Relaxed point defects in Zr2Al3C4 (P63/mmc)

Each is one defect in a periodic cell, named by the atoms that it adds and removes. Nearby atoms may have rearranged, and its site needn't be the most stable one. Unless it was free, the lattice is the bulk crystal's, which may come from another functional.

S in place of one C atom (Al42C55SZr28), relaxed in r2SCAN:
126
Lattice="-1.6743 -8.6999 0 -6.6972 5.7999 0 -10.0458 11.5999 -22.2276" pbc="T T T"
C -13.4 5.793 -22.222
C -15.074 8.71 -22.221
C -11.711 8.7 -22.222
Zr -15.069 12.568 -20.956
Zr -15.072 6.773 -20.917
Zr -11.725 6.76 -20.917
Zr -10.049 9.502 -20.854
Zr -16.598 9.745 -20.852
Zr -13.384 9.668 -20.917
Zr -11.858 12.656 -20.854
C -13.394 7.734 -19.399
C -10.044 7.733 -19.373
C -15.069 10.636 -19.375
C -13.396 13.532 -19.376
C -11.726 4.855 -19.289
C -16.722 7.728 -19.283
C -11.737 10.619 -19.286
Al -11.722 2.902 -18.699
Al -10.015 5.836 -18.64
Al -13.428 5.85 -18.635
Al -11.746 8.647 -18.635
Al -15.007 8.706 -18.636
Al -13.442 11.61 -18.639
Al -15.052 14.454 -18.64
Al -10.047 1.935 -16.812
Al -11.721 4.833 -16.798
Al -11.719 10.634 -16.802
C -11.72 2.901 -16.677
C -13.394 5.803 -16.647
C -10.047 5.802 -16.65
C -15.069 8.699 -16.647
C -11.722 8.701 -16.647
C -8.37 8.702 -16.649
C -13.396 11.599 -16.649
Al -8.374 4.833 -16.507
Al -13.395 7.734 -16.461
Al -10.046 7.737 -16.512
Al -13.393 13.533 -16.504
Al -11.717 2.899 -14.679
Al -8.425 2.878 -14.643
Al -13.351 5.769 -14.642
Al -10.087 5.778 -14.648
Al -11.711 8.755 -14.643
Al -8.372 8.751 -14.648
Al -13.354 11.576 -14.647
C -8.369 -0.966 -14.029
C -8.376 4.83 -14.027
C -13.395 7.735 -14.04
C -10.048 7.739 -14.025
C -10.064 1.94 -13.914
C -11.717 4.817 -13.921
C -11.706 10.645 -13.921
Zr -8.371 0.964 -12.405
Zr -13.38 3.86 -12.411
Zr -10.053 3.861 -12.401
Zr -6.698 3.862 -12.415
Zr -11.718 6.768 -12.41
Zr -8.372 6.767 -12.436
Zr -10.044 9.682 -12.401
C -6.693 0.003 -11.114
C -11.715 2.901 -11.097
C -8.372 2.893 -11.107
C -10.045 5.807 -11.121
C -6.702 5.799 -11.13
C -11.724 8.697 -11.114
C -8.371 8.7 -11.114
Zr -8.373 -0.982 -9.827
Zr -10.046 1.932 -9.792
Zr -6.699 1.932 -9.818
Zr -11.719 4.837 -9.812
Zr -8.364 4.839 -9.827
Zr -5.038 4.84 -9.817
Zr -10.047 7.736 -9.823
C -6.711 -1.945 -8.307
C -6.7 3.883 -8.307
C -8.354 6.76 -8.313
C -8.37 0.961 -8.203
C -5.022 0.965 -8.188
C -10.042 3.869 -8.201
C -10.049 9.666 -8.199
Al -5.064 -2.876 -7.58
Al -10.045 -0.051 -7.58
Al -6.706 -0.055 -7.584
Al -8.331 2.922 -7.58
Al -5.066 2.931 -7.585
Al -9.993 5.822 -7.585
Al -6.7 5.801 -7.548
Al -5.022 0.965 -5.767
Al -5.024 -4.833 -5.723
Al -8.372 0.963 -5.716
Al -10.043 3.867 -5.72
C -5.021 -2.899 -5.579
C -10.047 -0.002 -5.578
C -6.695 -0.001 -5.581
C -3.349 0.001 -5.581
C -8.37 2.898 -5.578
C -5.023 2.897 -5.581
C -6.697 5.799 -5.551
Al -6.698 -1.934 -5.425
Al -6.696 3.867 -5.429
Al -8.37 6.764 -5.415
Al -3.365 -5.754 -3.588
Al -4.976 -2.91 -3.589
Al -3.411 -0.006 -3.592
Al -6.671 0.053 -3.592
Al -4.99 2.849 -3.593
Al -8.402 2.863 -3.588
Al -6.695 5.798 -3.529
C -5.022 -4.832 -2.852
C -6.68 -1.919 -2.942
C -3.348 -1.936 -2.853
C -8.374 0.967 -2.854
C -1.695 0.972 -2.945
C -6.691 3.845 -2.939
C -5.023 0.966 -2.828
Zr -6.56 -3.956 -1.374
Zr -1.819 -1.045 -1.376
Zr -8.368 -0.802 -1.374
Zr -3.348 -3.868 -1.272
Zr -5.033 -0.968 -1.311
Zr -6.692 1.939 -1.311
Zr -3.345 1.927 -1.311
C -6.706 0 -0.005
C -3.343 -0.01 -0.007
S 0 0 0
C -5.017 2.907 -0.006
